Relaxed structures from a DFT study of the intrinsic stacking fault on (111) in a random zinc-blende In0.75Al0.25P alloy

They can include metastable forms and reference structures, such as a clean host or a free molecule. Learned potentials proposed many of the starting structures, and made any amorphous part.

The alloy (18 Al, 54 In and 72 P atoms), relaxed in r2SCAN:
144
Lattice="12.2881 -7.0946 0 0 14.1891 0 -2.048 1.1824 20.0861" pbc="T T T"
Al 8.204 -4.643 0.44
Al 6.216 -1.228 0.443
Al 10.239 -1.185 0.411
In 8.203 2.304 0.439
In -0.015 2.395 0.442
In 4.079 2.356 0.398
In 1.958 5.916 0.401
In 6.151 5.969 0.434
In 0.012 9.38 0.432
In 4.101 9.501 0.429
In 10.244 5.962 0.471
In 2.062 12.948 0.459
P 8.219 -4.684 2.824
P 6.162 -1.189 2.83
P 10.401 -1.107 2.815
P 4.042 2.371 2.942
P 0.045 2.213 3
P 8.202 2.392 2.98
P 1.936 5.966 2.966
P 6.116 5.964 2.968
P 10.344 5.971 3.021
P 0.115 9.361 3.014
P 3.959 9.543 2.987
P 1.91 12.889 3.026
In 10.306 -3.514 3.735
In 4.052 -0.052 3.72
In 8.252 -0.031 3.737
In 10.313 3.542 3.785
In 6.104 3.569 3.81
Al 0.013 7.089 3.762
In 8.209 7.145 3.788
Al 1.999 10.62 3.782
In 6.132 10.625 3.763
Al 0.016 14.148 3.794
In 2.014 3.583 3.863
In 4.038 7.14 3.851
P 0.006 6.966 6.16
P 2.036 10.602 6.155
P -0.007 14.19 6.182
P 10.392 -3.473 6.292
P 4.099 -0.014 6.257
P 8.19 -0.042 6.288
P 10.184 3.551 6.317
P 8.091 7.19 6.329
P 6.177 10.474 6.32
P 5.98 3.63 6.352
P 2.076 3.723 6.418
P 4.197 7.064 6.421
In 10.238 -5.883 7.121
In 10.284 1.142 7.115
In 2.041 1.239 7.079
In 6.141 1.209 7.123
Al 0.034 4.764 7.09
In 2.023 8.238 7.106
In 0.005 11.803 7.119
In 4.113 11.772 7.077
In 8.228 -2.435 7.157
Al 4.083 4.805 7.182
In 8.108 4.776 7.156
Al 6.147 8.245 7.177
P 0.002 4.753 9.477
P 4.128 -2.375 9.616
P 2.039 1.18 9.612
P 4.177 4.855 9.572
P 6.244 8.216 9.588
P 8.23 -2.524 9.701
P 6.188 1.183 9.66
P 10.35 1.233 9.664
P 8.064 4.781 9.702
P 10.141 8.283 9.678
P 1.922 8.374 9.662
P -0.025 11.686 9.68
In -0.037 2.386 10.431
In 4.107 2.434 10.437
Al 6.132 5.954 10.415
In 4.123 9.419 10.431
Al 8.179 9.398 10.441
In 6.203 -1.207 10.5
In 10.261 -1.178 10.495
In 8.247 2.382 10.537
In 10.212 5.865 10.514
In 2.022 5.958 10.453
Al -0.025 9.444 10.524
In 2.037 12.97 10.455
P 6.098 5.905 12.799
P 8.209 9.436 12.826
P -0.111 9.374 12.947
P 2.081 -1.191 12.979
P 6.325 -1.074 13.044
P -0.036 2.342 12.975
P 4.072 2.422 12.979
P 1.865 6.001 13.015
P 4.094 9.493 12.97
P 10.239 -1.058 13.051
P 8.328 2.309 13.097
P 10.239 5.701 13.062
In 8.175 7.052 13.743
In 6.193 -3.514 13.785
In 10.214 -3.496 13.806
In 4.153 0.023 13.81
Al 8.277 0.046 13.845
In 6.198 3.545 13.785
Al -0.081 7.128 13.833
In 4.056 7.091 13.775
In 1.973 10.609 13.812
In -0.016 14.129 13.839
Al 10.285 3.446 13.86
In 1.984 3.591 13.859
P 8.319 0.079 16.235
P 6.179 -3.502 16.322
P 4.113 0.032 16.34
P 10.38 3.432 16.275
P 6.151 3.565 16.328
P -0.133 7.03 16.253
P 4.07 7.125 16.315
P 8.187 7.089 16.289
P 10.326 -3.5 16.358
P 1.896 3.593 16.406
P 1.945 10.691 16.364
P 0.004 14.018 16.382
In 10.271 -5.925 17.14
Al 10.257 1.161 17.096
In 8.286 4.688 17.14
Al -0.047 4.772 17.123
In 1.943 8.264 17.128
Al -0.025 11.757 17.137
In 4.081 -2.354 17.206
In 8.24 -2.292 17.211
In 2.018 1.157 17.228
In 6.212 1.172 17.193
In 4.054 4.737 17.163
In 6.148 8.308 17.197
P 10.085 1.101 19.512
P -0.019 4.735 19.523
P -0.022 11.786 19.528
P 10.272 -5.898 19.672
P 4.119 4.746 19.695
P 8.205 4.74 19.696
P 2.002 8.289 19.673
P 6.157 8.468 19.746
P 4.201 -2.31 19.773
P 8.1 -2.279 19.78
P 6.167 1.04 19.765
P 2.19 1.077 19.778

The alloy (18 Al, 54 In and 72 P atoms), relaxed in r2SCAN:
144
Lattice="12.2881 -7.0946 0 0 14.1891 0 0 -2.3649 20.0866" pbc="T T T"
Al 8.258 -4.773 0.446
Al 12.273 -4.733 0.415
In 6.176 -1.215 0.428
In 10.274 -1.217 0.404
In 4.004 2.399 0.439
In 8.225 2.415 0.418
In 2.006 5.853 0.433
Al 10.256 5.986 0.44
In 4.088 9.436 0.449
In 0.024 9.487 0.393
In 2.003 -1.21 0.451
In 6.173 5.952 0.477
P 8.209 -4.739 2.833
P 0.157 2.431 2.819
P 10.262 5.946 2.824
P 2.081 -1.358 3.007
P 6.116 -1.185 2.966
P 10.266 -1.148 2.951
P 3.983 2.431 2.998
P 8.171 2.41 2.956
P 2.142 5.82 3.014
P 6.013 5.996 3.024
P 3.954 9.359 3.02
P 0.116 9.506 2.96
In 6.103 -3.606 3.734
In 10.301 -3.57 3.725
In 0.059 0.023 3.735
In 4.063 0.026 3.841
In 8.175 0.022 3.813
Al 2.05 3.546 3.77
In 10.273 3.58 3.768
In 0.069 7.1 3.793
Al 4.038 7.08 3.769
In 8.189 7.078 3.777
Al 2.055 10.588 3.8
In 6.099 3.587 3.865
P 4.081 7.058 6.147
P 2.048 3.422 6.166
P 2.034 10.633 6.185
P 6.146 -3.568 6.267
P 10.235 -3.584 6.279
P 12.228 0.008 6.321
P 0.15 0.073 6.292
P 10.144 3.635 6.314
P 8.229 6.928 6.33
P 8.034 0.079 6.355
P 4.123 0.17 6.405
P 6.249 3.512 6.43
In 4.084 -2.311 7.074
In 8.187 -2.34 7.129
Al 2.084 1.215 7.085
In 0.038 4.692 7.118
In 4.071 4.693 7.099
In 12.282 4.758 7.118
In 6.159 8.219 7.085
In 2.053 8.252 7.126
In 10.278 -5.974 7.158
Al 6.13 1.25 7.18
In 10.155 1.23 7.165
Al 8.202 4.694 7.171
P 2.05 1.208 9.472
P 4.086 -2.367 9.608
P 6.224 1.305 9.571
P 8.294 4.672 9.581
P 6.173 8.271 9.625
P 10.276 -6.064 9.702
P 8.233 -2.364 9.668
P 10.11 1.233 9.708
P 12.187 4.738 9.673
P 0.105 4.783 9.666
P 3.968 4.833 9.656
P 2.022 8.139 9.684
In 2.012 -1.16 10.423
In 6.151 -1.115 10.445
In 4.072 2.415 10.442
Al 8.179 2.412 10.409
In 6.172 5.872 10.427
Al 10.227 5.855 10.433
In 8.251 -4.753 10.514
In 10.292 -1.166 10.548
In 12.258 2.321 10.51
In 0.022 2.371 10.495
Al 2.02 5.897 10.526
In 4.08 9.427 10.463
P 8.151 2.369 12.79
P 10.258 5.891 12.814
P 1.932 5.822 12.949
P 2.02 -1.208 12.964
P 6.121 -1.13 12.99
P 3.92 2.461 13.003
P 6.144 5.945 12.966
P 4.115 9.453 12.99
P 8.374 -4.625 13.063
P 10.374 -1.245 13.111
P 12.283 2.151 13.055
P 0.003 2.482 13.052
In 10.23 3.513 13.737
In 12.268 -7.056 13.794
In 6.192 -3.533 13.823
In 8.247 0.014 13.775
In 4.032 0.056 13.849
In 6.109 3.546 13.776
Al 1.971 3.573 13.831
In 4.017 7.057 13.804
In 8.244 7.118 13.788
In 2.013 10.587 13.848
Al 10.334 -3.51 13.865
Al 0.041 6.996 13.863
P 10.388 -3.48 16.26
P 0.093 0.026 16.342
P 8.199 0.06 16.314
P 1.921 3.472 16.251
P 6.126 3.585 16.315
P 10.248 3.564 16.28
P 0.136 6.995 16.28
P 8.232 7.118 16.326
P 6.145 -3.526 16.356
P 3.935 0.073 16.393
P 3.986 7.136 16.354
P 2.018 10.487 16.394
In 8.26 -2.345 17.114
Al 1.979 1.216 17.137
In 10.335 1.177 17.146
Al 0.048 4.723 17.096
In 3.993 4.709 17.124
Al 2.031 8.222 17.13
In 10.303 -5.877 17.206
In 4.039 -2.362 17.185
In 6.089 1.203 17.174
In 8.207 4.741 17.223
In 6.129 8.257 17.198
In 0.011 11.826 17.227
P 1.88 1.115 19.547
P 0.003 4.742 19.51
P 2.076 8.278 19.516
P 4.082 -2.375 19.721
P 8.228 -2.348 19.656
P 6.112 1.202 19.71
P 10.273 1.369 19.706
P 4.075 4.688 19.664
P 10.251 -6.041 19.773
P 8.304 4.784 19.785
P 12.192 4.804 19.794
P 6.284 8.162 19.756

The alloy (18 Al, 54 In and 72 P atoms), relaxed in r2SCAN:
144
Lattice="12.2881 -7.0946 0 0 14.1891 0 2.048 1.1824 20.0864" pbc="T T T"
Al 12.315 -4.633 0.394
Al 10.335 -1.21 0.397
In 8.228 2.329 0.424
In 12.307 2.282 0.374
Al 1.991 5.883 0.379
In 10.258 5.956 0.431
In 2.044 13.029 0.434
In 8.228 -4.688 0.474
In 6.177 -1.208 0.489
In 4.024 2.394 0.453
In 6.081 5.923 0.476
In 4.055 9.409 0.462
P 12.323 -4.685 2.788
P 10.27 -1.182 2.794
P 2.178 5.968 2.793
P 12.308 2.376 2.928
P 6.018 -1.282 3.05
P 4.115 2.214 3.01
P 8.16 2.363 2.962
P 6.041 5.976 3.024
P 10.217 5.953 2.966
P 4.193 9.373 3.036
P 8.07 9.543 3.022
P 2.153 13.05 2.993
In 8.172 -0.056 3.734
In 12.344 -0.031 3.736
In 10.25 -3.554 3.751
Al 4.102 -0.043 3.792
In 2.095 3.579 3.75
In 10.226 3.558 3.807
Al 4.085 7.087 3.752
In 12.314 7.144 3.764
In 2.103 10.636 3.794
Al 6.096 10.627 3.784
In 6.11 3.571 3.854
In 8.154 7.139 3.879
P 4.082 -0.003 6.18
P 4.09 6.964 6.154
P 6.133 10.603 6.157
P 10.281 -3.711 6.313
P 8.203 -0.019 6.268
P 12.281 -0.038 6.285
P 2.194 3.621 6.302
P 12.189 7.192 6.313
P 1.982 10.647 6.322
P 10.085 3.628 6.351
P 6.174 3.715 6.414
P 8.299 7.063 6.44
In 8.213 -2.423 7.082
In 2.042 1.209 7.124
In 6.135 1.231 7.074
In 10.238 1.212 7.135
Al 4.131 4.761 7.085
In 2.086 8.236 7.117
In 6.113 8.236 7.097
In 4.098 11.801 7.118
In 12.322 -2.428 7.163
Al 8.182 4.798 7.18
In 12.201 4.785 7.162
Al 10.251 8.25 7.176
P 4.094 4.75 9.471
P 8.223 -2.374 9.623
P 6.133 1.174 9.608
P 8.274 4.854 9.57
P 10.342 8.22 9.588
P 12.323 -2.521 9.705
P 1.946 1.185 9.68
P 10.28 1.185 9.672
P 12.156 4.783 9.707
P 2.15 8.328 9.663
P 6.015 8.376 9.655
P 4.068 11.684 9.679
Al 12.277 -4.789 10.444
In 4.06 2.383 10.426
In 8.194 2.434 10.439
In 6.116 5.958 10.437
Al 10.227 5.959 10.417
In 8.218 9.419 10.432
In 6.129 -1.221 10.463
In 10.299 -1.206 10.511
In 12.341 2.385 10.546
In 2.068 5.916 10.492
Al 4.066 9.441 10.52
In 2.018 12.957 10.517
P 12.314 -4.747 12.827
P 10.2 5.915 12.801
P 3.98 9.368 12.941
P 6.175 -1.191 12.99
P 4.069 2.336 12.97
P 8.159 2.429 12.98
P 2.05 6.036 13.047
P 5.96 6.007 12.996
P 8.196 9.496 12.973
P 10.429 -1.071 13.056
P 12.424 2.313 13.108
P 2.047 12.786 13.064
In 12.283 7.059 13.744
In 10.299 -3.514 13.792
In 4.07 -0.063 13.847
In 8.252 0.029 13.807
In 2.038 3.598 13.801
In 10.286 3.552 13.778
Al 4.016 7.123 13.828
In 8.145 7.091 13.767
In 6.06 10.599 13.802
Al 12.384 0.05 13.855
In 6.072 3.61 13.858
Al 2.098 10.534 13.874
P 12.438 0.085 16.247
P 3.965 7.02 16.248
P 10.285 -3.505 16.332
P 8.211 0.041 16.337
P 10.232 3.574 16.319
P 8.145 7.119 16.304
P 12.301 7.103 16.289
P 2.196 10.516 16.296
P 4.077 -0.166 16.392
P 2.157 3.599 16.351
P 5.975 3.625 16.404
P 6.017 10.673 16.352
In 8.153 -2.364 17.143
In 12.378 4.691 17.103
Al 2.097 8.241 17.133
In 6.026 8.252 17.143
In 12.364 -2.296 17.198
In 2.078 1.199 17.19
In 6.101 1.184 17.165
In 10.323 1.179 17.175
In 8.138 4.74 17.18
Al 4.04 4.79 17.177
In 10.229 8.286 17.163
Al 4.074 11.764 17.16
P 12.325 4.744 19.648
P 3.992 4.815 19.618
P 2.063 8.135 19.578
P 4.084 11.828 19.56
P 8.174 -2.398 19.682
P 10.4 1.072 19.737
P 6.178 1.194 19.692
P 2.058 1.372 19.738
P 8.184 4.714 19.715
P 5.98 8.185 19.692
P 10.205 8.297 19.702
P 12.398 -2.298 19.764

The alloy (18 Al, 54 In and 72 P atoms), relaxed in r2SCAN:
144
Lattice="12.2881 -7.0946 0 0 14.1891 0 0 -2.3649 20.0869" pbc="T T T"
Al 10.242 -5.852 0.447
In 4.076 -2.379 0.436
Al 8.243 -2.395 0.439
Al 12.282 -2.38 0.375
In 6.164 1.147 0.417
In 10.275 1.089 0.378
In 1.98 1.287 0.396
In 8.224 4.747 0.398
In 2.031 8.257 0.402
In 0.021 11.83 0.435
In 4.017 4.729 0.469
In 6.186 8.288 0.455
P 10.236 -5.946 2.834
P 8.182 -2.388 2.823
P 0.142 4.687 2.796
P 10.28 1.15 2.927
P 2.065 1.369 2.944
P 8.192 4.693 2.93
P 3.956 -2.387 3
P 6.124 1.204 2.952
P 3.971 4.808 3.045
P 6.025 8.173 2.999
P 2.159 8.355 2.979
P 0.144 11.765 2.991
In 6.1 -3.573 3.737
In 10.297 -3.546 3.692
In 0.081 7.069 3.745
In 0.057 0.027 3.761
In 4.056 0.043 3.832
In 8.181 -0.013 3.78
In 10.278 3.542 3.794
Al 2.045 3.59 3.763
Al 4.045 7.099 3.762
In 8.183 7.062 3.799
Al 2.063 10.609 3.796
In 6.101 3.583 3.858
P 4.092 7.067 6.147
P 2.054 3.436 6.167
P 2.033 10.634 6.19
P 10.24 -3.567 6.26
P 6.148 -3.543 6.276
P 12.235 -0.01 6.287
P 0.153 0.063 6.317
P 8.035 0.07 6.33
P 10.14 3.618 6.34
P 4.117 0.176 6.4
P 6.25 3.519 6.429
P 8.228 6.931 6.354
In 4.077 -2.303 7.081
In 8.197 -2.334 7.137
Al 2.082 1.224 7.084
In 0.041 4.692 7.125
In 4.076 4.704 7.105
In 12.278 4.746 7.136
In 2.05 8.246 7.113
In 6.161 8.238 7.088
In 10.281 -5.96 7.151
Al 6.133 1.25 7.16
In 10.162 1.204 7.154
Al 8.202 4.692 7.185
P 2.052 1.209 9.473
P 4.079 -2.365 9.614
P 6.229 1.303 9.553
P 8.294 4.669 9.594
P 6.172 8.275 9.629
P 10.277 -6.062 9.698
P 8.236 -2.364 9.673
P 10.112 1.222 9.7
P 12.185 4.733 9.69
P 0.106 4.781 9.671
P 3.975 4.833 9.66
P 2.019 8.135 9.672
In 2.007 -1.156 10.433
In 6.149 -1.112 10.435
In 4.078 2.412 10.435
Al 8.181 2.403 10.405
In 6.175 5.877 10.438
Al 10.226 5.858 10.442
In 8.252 -4.753 10.515
In 12.257 2.311 10.512
In 0.023 2.368 10.498
Al 2.025 5.897 10.521
In 4.074 9.425 10.46
In 10.294 -1.169 10.556
P 8.15 2.357 12.789
P 10.257 5.897 12.826
P 1.94 5.828 12.941
P 2.011 -1.204 12.976
P 6.113 -1.121 12.977
P 3.923 2.463 12.995
P 6.148 5.953 12.978
P 4.112 9.455 12.985
P 8.376 -4.616 13.061
P 10.373 -1.242 13.117
P 12.284 2.142 13.058
P 0.004 2.487 13.054
In 10.229 3.507 13.728
In 12.265 -7.045 13.815
In 6.189 -3.523 13.804
In 8.237 0.001 13.783
In 4.026 0.061 13.85
In 6.112 3.546 13.769
Al 1.976 3.582 13.816
In 4.02 7.063 13.815
In 8.247 7.132 13.802
In 2.01 10.584 13.849
Al 10.335 -3.506 13.866
Al 0.049 6.984 13.866
P 1.934 3.484 16.231
P 6.136 -3.514 16.332
P 10.387 -3.481 16.262
P 8.184 0.02 16.326
P 10.243 3.535 16.271
P 6.131 3.573 16.309
P 0.149 6.962 16.284
P 8.235 7.14 16.343
P 0.088 0.043 16.368
P 3.928 0.074 16.394
P 3.99 7.141 16.369
P 2.01 10.478 16.395
In 8.253 -2.383 17.145
In 10.337 1.131 17.102
Al 1.989 1.247 17.128
Al 0.055 4.689 17.114
In 4.006 4.708 17.118
Al 2.022 8.213 17.137
In 10.301 -5.853 17.244
In 4.031 -2.364 17.169
In 6.086 1.192 17.17
In 8.211 4.748 17.182
In 12.286 4.729 17.193
In 6.124 8.288 17.196
P 1.916 1.292 19.527
P 0.025 4.571 19.536
P 2.039 8.258 19.518
P 10.271 1.131 19.644
P 6.264 -5.842 19.75
P 8.204 -2.531 19.692
P 4.039 -2.343 19.698
P 6.12 1.192 19.701
P 4.125 4.733 19.652
P 8.327 4.816 19.724
P 12.154 4.804 19.74
P 10.254 -5.898 19.824

The alloy (18 Al, 54 In and 72 P atoms), relaxed in r2SCAN:
144
Lattice="12.2881 -7.0946 0 0 14.1891 0 2.048 1.1824 20.0878" pbc="T T T"
Al 10.232 -5.848 0.42
Al 12.253 -2.382 0.357
In 10.278 1.089 0.38
In 1.991 1.251 0.425
In 4.041 4.745 0.406
In 12.285 4.744 0.398
In 8.221 4.76 0.412
In 2.037 8.23 0.377
In 4.118 11.819 0.442
Al 8.221 -2.414 0.46
In 6.144 1.138 0.475
In 6.184 8.314 0.496
P 12.298 -2.394 2.767
P 10.23 8.25 2.795
P 8.074 -2.47 2.858
P 10.248 1.15 2.928
P 12.324 4.707 2.942
P 8.172 4.756 2.949
P 2.169 8.224 2.946
P 2.178 1.145 2.982
P 6.023 1.161 3.031
P 4.106 4.891 2.952
P 4.207 11.896 3.012
P 6.028 8.357 3.062
In 10.228 -3.577 3.715
In 8.151 -0.061 3.737
Al 6.118 10.653 3.746
Al 4.105 -0.022 3.785
In 12.339 -0.04 3.761
In 10.227 3.547 3.8
In 2.088 3.579 3.776
In 6.11 3.592 3.845
Al 4.107 7.117 3.781
In 8.174 7.144 3.837
In 12.301 7.117 3.76
In 2.121 10.634 3.785
P 6.154 10.623 6.135
P 4.073 -0.001 6.182
P 4.117 6.977 6.183
P 10.275 -3.714 6.29
P 8.191 -0.013 6.277
P 12.285 -0.039 6.312
P 2.196 3.617 6.327
P 10.083 3.621 6.347
P 12.179 7.176 6.313
P 1.993 10.641 6.319
P 6.17 3.725 6.411
P 8.312 7.07 6.41
In 8.223 -2.415 7.089
In 2.029 1.2 7.127
In 6.123 1.24 7.075
In 10.234 1.209 7.14
Al 4.133 4.768 7.096
In 2.098 8.236 7.128
In 6.14 8.258 7.094
In 4.11 11.801 7.11
In 12.314 -2.435 7.165
Al 8.183 4.805 7.163
In 12.205 4.769 7.159
Al 10.251 8.251 7.169
P 4.098 4.754 9.483
P 8.228 -2.371 9.628
P 6.129 1.184 9.609
P 8.275 4.86 9.556
P 10.343 8.222 9.582
P 12.321 -2.522 9.708
P 1.944 1.183 9.683
P 10.28 1.188 9.677
P 12.16 4.777 9.703
P 2.156 8.329 9.674
P 6.027 8.384 9.653
P 4.074 11.684 9.671
Al 12.275 -4.79 10.445
In 4.054 2.386 10.435
In 8.193 2.442 10.434
In 6.123 5.965 10.436
Al 10.23 5.957 10.404
In 8.224 9.422 10.439
In 6.129 -1.214 10.455
In 10.301 -1.202 10.517
In 2.068 5.915 10.5
Al 4.076 9.445 10.52
In 2.022 12.954 10.512
In 12.343 2.383 10.552
P 12.307 -4.752 12.827
P 10.199 5.902 12.787
P 3.987 9.372 12.942
P 6.164 -1.186 12.981
P 4.057 2.338 12.979
P 8.154 2.428 12.976
P 5.967 6.009 12.996
P 8.193 9.493 12.978
P 10.422 -1.072 13.061
P 12.424 2.305 13.114
P 2.047 6.035 13.058
P 2.044 12.783 13.059
In 12.275 7.05 13.733
In 10.294 -3.515 13.792
In 8.24 0.027 13.802
In 10.284 3.543 13.778
In 2.024 3.597 13.815
Al 4.022 7.125 13.823
In 8.16 7.086 13.768
In 6.065 10.612 13.806
In 4.06 -0.063 13.852
Al 12.378 0.044 13.868
In 6.069 3.61 13.853
Al 2.1 10.533 13.87
P 3.985 7.03 16.242
P 10.283 -3.507 16.328
P 8.189 0.037 16.33
P 12.427 0.075 16.264
P 10.235 3.556 16.32
P 8.182 7.109 16.307
P 12.289 7.087 16.276
P 2.202 10.517 16.291
P 4.061 -0.163 16.399
P 2.134 3.6 16.368
P 5.975 3.626 16.399
P 6.035 10.697 16.358
In 12.379 4.678 17.095
Al 4.034 4.791 17.149
Al 2.1 8.24 17.106
In 6.066 8.265 17.1
In 8.174 -2.357 17.172
In 12.339 -2.301 17.233
In 2.049 1.19 17.183
In 6.084 1.186 17.16
In 10.296 1.162 17.176
In 8.145 4.725 17.174
In 10.249 8.296 17.185
Al 4.077 11.765 17.159
P 2.065 8.114 19.521
P 12.299 4.674 19.634
P 3.958 4.821 19.56
P 6.198 8.3 19.629
P 4.1 11.809 19.552
P 14.2 -5.825 19.726
P 8.316 -2.301 19.717
P 10.24 1.011 19.735
P 6.095 1.201 19.683
P 8.187 4.717 19.705
P 10.355 8.37 19.728
P 12.28 -2.349 19.808

The alloy (18 Al, 54 In and 72 P atoms), relaxed in r2SCAN:
144
Lattice="12.2881 -7.0946 0 0 14.1891 0 -2.048 1.1824 20.0844" pbc="T T T"
Al 8.247 -2.402 0.446
In 6.174 1.139 0.433
In 10.301 1.08 0.409
In 1.948 1.267 0.434
In 4.026 4.73 0.387
Al -0.026 4.755 0.364
In 8.231 4.753 0.427
In 1.993 8.254 0.422
In 6.195 8.305 0.401
In 4.085 11.788 0.42
In 0.022 11.853 0.449
Al 10.267 -5.853 0.469
P 8.189 -2.412 2.834
P 0.032 4.908 2.774
P 10.374 -5.965 2.87
P 4.056 4.749 2.927
P 6.131 8.235 2.929
P 10.384 1.118 2.97
P 1.913 1.19 2.998
P 6.142 1.15 2.972
P 8.224 4.704 2.967
P 1.921 8.358 3.009
P 3.967 11.711 2.976
P 0.133 11.903 3.013
In 10.327 -3.524 3.7
In 4.026 -0.04 3.752
In 8.248 -0.04 3.771
In 10.327 3.541 3.775
In 1.986 3.613 3.821
In 6.113 3.555 3.807
Al 0.029 7.092 3.752
In 4.039 7.126 3.842
In 8.238 7.112 3.781
Al 2.007 10.634 3.776
In 6.127 10.604 3.79
Al 0.004 14.182 3.755
P 0.027 6.957 6.159
P 2.045 10.603 6.158
P -0.027 14.189 6.157
P 10.407 -3.482 6.27
P 4.081 -0.008 6.291
P 8.189 -0.035 6.321
P 10.186 3.543 6.312
P 8.1 7.178 6.329
P 6.178 10.479 6.347
P 5.98 3.627 6.353
P 2.064 3.727 6.39
P 4.204 7.064 6.416
In 10.235 -5.883 7.125
In 10.301 1.136 7.114
In 2.013 1.247 7.071
In 6.132 1.212 7.141
Al 0.035 4.76 7.089
In 2.034 8.239 7.11
In 0.005 11.805 7.107
In 4.112 11.776 7.1
In 8.243 -2.438 7.154
Al 4.077 4.803 7.165
In 8.112 4.766 7.16
Al 6.154 8.241 7.174
P 0 4.753 9.477
P 4.125 -2.372 9.638
P 2.027 1.186 9.607
P 4.172 4.853 9.557
P 6.244 8.214 9.587
P 8.233 -2.524 9.7
P 6.181 1.185 9.677
P 10.352 1.234 9.664
P 8.062 4.775 9.705
P 10.139 8.284 9.68
P 1.927 8.378 9.663
P -0.024 11.689 9.668
In -0.042 2.389 10.439
In 4.095 2.438 10.438
In 2.025 5.959 10.443
Al 6.128 5.951 10.407
In 4.128 9.418 10.441
Al 8.178 9.398 10.441
In 6.207 -1.207 10.511
In 10.262 -1.177 10.495
In 8.248 2.378 10.544
In 10.212 5.863 10.506
Al -0.022 9.448 10.519
In 2.028 12.978 10.459
P 6.098 5.902 12.791
P 8.212 9.435 12.825
P -0.106 9.374 12.939
P 2.071 -1.185 12.985
P -0.035 2.34 12.982
P 4.063 2.43 12.98
P 1.876 6.006 13.003
P 4.101 9.495 12.981
P 6.327 -1.073 13.059
P 10.244 -1.061 13.051
P 8.33 2.301 13.106
P 10.242 5.691 13.052
In 8.18 7.044 13.725
In 6.203 -3.515 13.797
In 10.215 -3.498 13.808
In 4.145 0.03 13.807
In 6.196 3.544 13.779
Al -0.071 7.126 13.817
In 4.064 7.091 13.782
In 1.972 10.612 13.809
Al 8.285 0.038 13.861
Al 10.289 3.44 13.857
In 1.976 3.607 13.863
In -0.032 14.129 13.852
P -0.115 7.029 16.232
P 6.188 -3.503 16.336
P 4.087 0.053 16.337
P 8.334 0.065 16.255
P 10.386 3.424 16.274
P 6.147 3.566 16.323
P 4.079 7.128 16.325
P 8.193 7.074 16.267
P 10.323 -3.5 16.359
P 1.878 3.628 16.41
P 1.938 10.7 16.362
P -0.033 14.028 16.399
Al 10.29 1.15 17.085
In 8.291 4.676 17.123
Al -0.071 4.791 17.141
In 1.947 8.271 17.117
Al -0.031 11.763 17.14
In 4.079 -2.342 17.169
In 8.251 -2.307 17.245
In 1.979 1.192 17.195
In 6.212 1.167 17.159
In 4.052 4.737 17.165
In 6.173 8.296 17.187
In 10.235 8.277 17.169
P 10.26 1.034 19.492
P -0.155 4.825 19.547
P -0.021 11.802 19.525
P 4.227 -2.281 19.714
P 6.174 1.017 19.712
P 1.983 1.206 19.729
P 4.097 4.729 19.692
P 8.229 4.673 19.672
P 2.059 8.306 19.652
P 6.3 8.364 19.731
P 10.098 8.351 19.706
P 8.209 -2.355 19.827
